Relaxed structures: amorphous Hf82Sr18 oxide

A learned potential made each cell by melting and quenching, and DFT then relaxed it at 0 K.

A cell of the glass, with its volume free (Hf29O64Sr6), relaxed in r2SCAN+rVV10:
99
Lattice="10.8714 0 0 0 10.8714 0 0 0 10.8714" pbc="T T T"
O 1.63 0.04 0.147
Hf 2.989 1.725 0.317
O 10.106 9.333 0.436
Hf 5.883 8.379 0.49
Hf 3.475 6.121 0.655
O 2.692 7.953 0.706
Hf 0.536 7.476 0.762
O 7.123 1.58 0.949
O 4.354 9.789 0.908
Hf 8.663 5.771 0.962
O 9.916 1.229 1.313
O 9.149 3.736 1.437
Hf 8.203 10.723 1.39
O 1.585 5.81 1.544
O 1.846 2.694 1.635
O 6.452 4.26 1.564
Hf 0.433 10.582 1.907
O 4.43 1.778 1.951
O 4.806 7.382 2.029
O 9.822 7.091 2.149
O 6.998 9.215 2.128
O 3.994 4.926 2.257
O 1.154 8.706 2.43
Hf 6.212 2.481 2.537
Hf 3.337 8.95 2.533
O 2.399 10.842 2.537
O 7.652 6.189 2.731
Hf 2.088 4.316 2.859
O 9.433 9.825 2.881
Hf 9.876 2.549 3.012
O 7.878 1.267 3.156
Hf 5.677 5.819 3.249
Hf 8.208 8.134 3.311
O 0.243 1.013 3.646
O 0.179 4.019 3.609
Hf 3.615 1.005 3.727
O 4.648 10.132 3.662
O 6.419 3.933 4.059
O 6.358 7.573 4.297
O 5.505 1.656 4.441
O 3.209 2.996 4.371
Sr 0.539 7.402 4.372
O 3.402 8.031 4.389
O 2.098 5.571 4.458
O 9.029 2.749 4.833
Hf 7.615 1.219 5.14
Sr 8.636 5.15 5.137
O 4.871 5.41 5.065
O 9.007 7.724 5.145
O 2.522 0.233 5.309
Hf 5.249 9.042 5.274
O 7.223 9.992 5.301
Hf 0.442 0.32 5.518
Hf 4.829 3.435 5.557
Hf 3.28 6.509 5.868
O 0.139 9.284 5.92
O 9.269 0.413 6.044
Sr 1.138 3.723 5.95
O 6.747 2.515 6.491
Hf 8.846 9.304 6.475
O 1.614 7.177 6.718
O 4.709 7.691 6.655
O 4.82 10.489 6.72
O 3.211 4.68 6.862
O 1.114 1.463 6.967
O 10.526 5.115 6.981
O 4.07 2.36 7.222
Hf 3.19 0.552 7.293
O 7.938 5.396 7.468
Hf 0.712 8.447 7.886
Hf 7.391 3.552 8.017
O 7.55 9.089 7.995
O 2.132 9.89 8.151
O 10.076 9.899 8.2
Sr 6.134 6.969 8.324
O 9.72 7.498 8.337
O 5.554 4.468 8.425
Hf 9.646 5.494 8.62
Hf 3.424 3.857 8.722
O 9.318 3.152 8.803
Sr 6.108 0.168 8.872
Sr 0.209 1.036 9.132
O 3.774 0.483 9.46
O 2.067 2.609 9.515
O 6.816 2.508 9.597
O 4.812 8.624 9.595
O 2.97 5.508 9.72
Hf 8.833 9.094 9.675
O 1.202 8.189 9.794
O 8.834 0.541 10.054
O 7.94 4.754 10.11
Hf 3.03 9.479 10.069
Hf 5.943 4.309 10.526
O 4.305 3.211 10.552
O 10.308 6.023 10.599
O 7.156 9.836 10.65
Hf 8.604 2.441 10.68
O 5.433 6.24 10.729
O 7.842 7.422 10.739

A cell of the glass, with its volume free (Hf29O65Sr7), relaxed in r2SCAN+rVV10:
101
Lattice="11.1031 0 0 0 11.1031 0 0 0 11.1031" pbc="T T T"
O 6.166 6.597 0.034
O 1.468 9.718 0.026
O 1.769 4.43 0.226
O 5.022 9.171 0.344
O 6.507 0.747 0.445
O 1.611 1.822 0.413
Hf 6.372 4.84 1.022
O 10.409 11.038 0.95
O 3.286 11.068 0.963
Hf 3.181 3.119 1.066
Hf 3.171 8.94 1.06
Hf 1.16 0.135 1.525
O 4.293 4.779 1.536
Sr 8.532 1.749 1.565
O 10.611 3.234 1.596
Sr 10.247 6.023 1.649
Sr 7.197 8.223 1.61
Hf 5.113 0.197 1.707
O 7.847 5.847 1.93
O 10.271 8.573 1.933
O 4.353 2.01 2.281
O 3.533 7.396 2.501
O 6.746 3.495 2.573
O 1.809 9.548 2.659
O 2.067 3.797 2.765
O 4.769 9.674 2.92
Hf 3.109 5.525 3.181
O 1.089 1.037 3.309
O 6.293 0.727 3.407
Hf 0.243 2.874 3.487
O 1.055 6.998 3.478
Hf 11.02 8.694 3.741
O 10.437 4.623 3.938
Hf 5.603 2.626 3.978
O 7.358 8.981 3.98
O 9.579 1.919 4.107
Hf 3.198 8.793 4.077
O 4.493 4.486 4.222
Sr 8.021 4.943 4.16
O 9.644 7.13 4.36
Hf 5.996 10.219 4.673
O 2.073 5.268 4.992
Hf 0.16 6.014 5.076
O 1.555 9.207 5.143
O 4.039 2.078 5.224
O 7.145 2.91 5.322
O 9.884 9.455 5.319
O 4.057 10.157 5.308
O 6.817 6.548 5.448
Sr 2.1 0.484 5.534
O 3.597 7.392 5.479
O 1.142 2.804 5.559
Hf 3.175 3.778 5.744
Hf 8.223 8.124 5.669
Hf 8.62 1.593 5.784
O 7.129 0.203 6.023
O 6.178 8.884 6.367
O 0.291 7.566 6.538
O 10.833 4.949 6.739
Hf 5.293 6.881 6.664
O 10.115 0.458 6.912
O 4.368 5.003 6.911
Hf 2.276 8.151 7.023
O 8.892 6.783 7.164
Hf 10.551 9.596 7.343
O 9.416 2.757 7.35
Hf 0.415 3.23 7.446
O 8.426 9.286 7.544
O 2.542 3.238 7.692
O 1.533 9.895 7.681
Hf 6.505 10.355 7.881
O 4.057 8.015 8.017
O 5.823 3.057 8.279
Sr 7.753 4.453 8.277
Hf 10.639 6.303 8.292
O 1.664 6.668 8.332
O 6.361 6.595 8.389
Hf 4.149 3.952 8.693
O 5.001 0.285 8.761
O 7.597 0.8 8.778
Hf 9.609 1.129 8.88
O 10.349 8.212 8.899
O 0.508 1.893 8.999
Hf 8.159 7.736 9.047
O 0.354 4.518 9.198
O 6.468 8.96 9.27
O 10.375 10.52 9.353
Sr 2.547 0.286 9.503
O 9.08 5.956 9.576
O 3.968 5.578 9.721
Hf 6.042 1.745 9.828
Hf 5.02 7.604 9.896
Hf 1.956 6.11 10.22
O 4.079 2.574 10.331
O 9.432 2.434 10.386
O 6.799 3.515 10.732
O 3.102 7.652 10.699
Hf 0.2 3.095 10.761
O 8.634 8.521 10.838
O 0.391 7.09 10.946
Hf 10.561 9.086 10.954

A cell of the glass, with its volume free (Hf29O64Sr6), relaxed in r2SCAN+rVV10:
99
Lattice="10.8236 0 0 0 10.8236 0 0 0 10.8236" pbc="T T T"
O 8.656 2.946 0.042
O 10.212 8.438 0.469
O 0.47 4.691 0.564
O 2.633 1.583 0.997
O 5.716 1.941 0.956
O 5.526 7.713 0.994
O 2.959 4.469 1.123
O 9.098 5.807 1.19
O 7.621 9.475 1.181
Hf 1.613 8.722 1.294
Hf 9.537 3.862 1.622
O 10.805 2.265 1.745
O 2.964 7.216 1.757
O 3.568 9.786 1.789
Hf 1.605 5.587 2.084
O 9.598 10.74 2.091
Hf 9.271 8.792 2.185
Sr 7.182 0.828 2.418
Sr 4.959 4.004 2.566
O 0.423 7.351 2.586
Hf 4.563 8.129 2.642
Hf 3.072 0.782 2.764
O 1.297 10.289 2.889
O 8.331 3.033 3.021
Hf 10.738 1.062 3.315
O 0.114 4.723 3.267
O 4.84 1.49 3.511
O 7.978 8.079 3.536
O 1.823 2.132 3.643
O 4.813 6.439 3.739
O 2.61 5.002 3.79
O 8.607 5.614 4.102
O 3.024 8.32 4.174
O 10.247 8.96 4.188
O 6.15 9.835 4.264
Hf 10.22 6.713 4.441
O 8.845 0.438 4.503
O 3.105 0.004 4.81
O 10.354 2.506 4.799
Hf 8.751 3.838 4.839
Hf 1.311 3.711 4.856
Hf 1.336 9.246 4.883
Hf 8.093 9.399 5.076
Hf 3.208 6.523 5.152
Sr 6.702 6.466 5.247
Hf 5.13 0.458 5.269
O 6.76 3.903 5.291
O 0.564 0.306 5.513
O 1.175 7.205 5.481
O 10.633 4.993 5.841
O 9.041 7.623 5.844
O 6.959 0.903 6.28
Hf 9.616 1.051 6.279
O 2.5 4.851 6.321
O 4.559 2.204 6.383
O 4.594 7.166 6.394
O 1.744 2.508 6.473
Hf 2.407 0.581 6.693
O 8.767 2.936 6.759
O 9.095 9.984 6.832
O 6.869 8.922 6.943
O 4.362 10.348 6.932
Hf 6.49 2.899 7.011
O 1.637 9.521 7.057
O 7.73 6.169 7.386
Hf 0.905 5.602 7.594
Hf 3.325 3.292 7.785
Hf 8.727 7.894 7.808
Hf 4.875 8.57 7.771
O 5.2 4.307 7.933
O 2.349 6.868 8.042
Hf 7.321 10.728 8.143
O 9.046 1.108 8.406
O 2.765 1.354 8.45
O 10.625 7.432 8.39
O 6.176 1.509 8.722
O 7.431 3.671 8.768
O 1.953 4.361 8.885
O 10.167 4.992 8.903
Hf 1.591 8.524 8.853
Hf 9.423 3.084 9.013
Hf 6.806 5.579 9.021
O 5.662 7.202 9.094
O 3.515 8.792 9.23
O 8.411 9.388 9.253
O 5.92 9.786 9.357
O 0.305 2.324 9.728
O 3.872 3.039 9.843
O 8.202 6.931 9.808
Sr 3.927 0.2 10.229
Hf 5.852 2.946 10.174
Sr 3.732 6.202 10.258
Hf 10.211 6.436 10.523
Hf 6.878 8.446 10.516
O 1.465 9.857 10.469
Sr 10.114 0.222 10.551
O 1.391 7.14 10.648
Hf 1.894 3.121 10.722
O 5.948 4.857 10.782

A cell of the glass, with its volume free (Hf29O65Sr7), relaxed in r2SCAN+rVV10:
101
Lattice="11.0535 0 0 0 11.0535 0 0 0 11.0535" pbc="T T T"
O 5.962 9.307 0.075
O 0.69 8.169 0.236
Hf 4.128 10.202 0.261
O 8.877 1.976 0.401
O 3.704 1.11 0.584
O 8.819 4.947 0.59
O 10.899 0.271 0.74
O 1.861 5.708 0.701
O 5.65 5.798 0.714
O 7.627 7.562 0.786
Hf 1.725 1.247 0.96
Hf 3.617 4.853 1.289
O 8.567 9.989 1.408
Hf 2.255 7.617 1.473
Sr 5.714 2.163 1.613
O 2.36 3.163 1.711
O 2.719 9.649 1.77
Hf 7.491 5.824 1.916
Hf 9.273 0.784 2.045
Sr 11.011 4.328 1.977
Hf 6.858 9.155 1.98
O 5.191 10.386 2.175
O 3.546 6.498 2.544
Sr 10.191 8.323 2.517
O 4.481 3.944 2.926
O 9.298 5.938 2.915
O 1.961 0.932 2.97
O 7.485 1.198 2.957
O 10.587 1.976 3.006
O 6.421 7.435 3.094
O 1.219 7.567 3.134
O 6.945 4.466 3.239
Hf 3.47 10.514 3.421
O 4.404 1.304 3.741
Hf 2.843 2.816 3.697
O 9.939 10.526 3.711
O 1.709 4.653 3.871
O 7.103 9.752 3.965
O 3.632 8.555 4.267
Hf 2.456 6.613 4.416
Hf 6.328 0.659 4.504
Hf 0.366 0.775 4.475
O 8.94 7.907 4.456
Hf 5.613 4.489 4.719
Hf 9.113 5.938 4.93
Hf 5.703 8.235 4.876
O 1.925 10.54 4.948
O 4.951 10.249 5.121
O 1.362 2.388 5.234
O 0.11 6.266 5.226
O 4.609 6.346 5.166
O 3.854 3.483 5.281
O 9.796 4.017 5.302
Hf 8.828 9.675 5.304
O 6.224 2.563 5.4
Hf 0.693 4.277 5.755
O 7.179 5.568 5.779
O 7.547 0.188 6.067
O 2.08 7.851 6.13
O 10.286 0.503 6.153
O 2.362 5.436 6.248
Hf 3.185 9.592 6.225
O 7.155 8.399 6.349
O 10.42 8.943 6.347
Sr 8.389 2.5 6.735
Hf 4.513 2.474 6.883
O 3.792 0.518 6.951
O 4.622 8.321 6.958
O 9.294 6.619 7.102
Hf 0.38 7.01 7.14
O 4.801 4.583 7.27
Hf 3.796 6.439 7.252
O 0.281 5.004 7.613
Hf 7.442 6.633 7.582
Hf 10.947 10.374 7.676
O 2 9.877 7.918
Sr 6.367 10.168 8.02
O 6.05 2.474 8.147
O 3.197 2.604 8.438
O 0.751 0.988 8.581
O 2.205 6.891 8.568
O 0.013 8.432 8.711
Hf 2.822 0.658 8.766
O 9.43 2.744 8.948
O 7.408 4.984 8.912
O 5.135 6.377 8.896
O 9.491 10.741 9.014
O 7.266 7.96 9.12
Hf 5.444 4.186 9.216
O 4.485 10.725 9.394
Sr 1.67 4.367 9.484
Hf 1.803 8.582 9.669
Hf 10.34 1.317 10.027
Hf 8.275 3.662 10.298
Sr 9.28 8.7 10.364
O 2.118 10.562 10.439
O 3.889 4.27 10.459
Hf 5.831 7.381 10.516
O 6.445 3.202 10.711
O 0.736 2.548 10.825
O 3.614 8.117 10.796
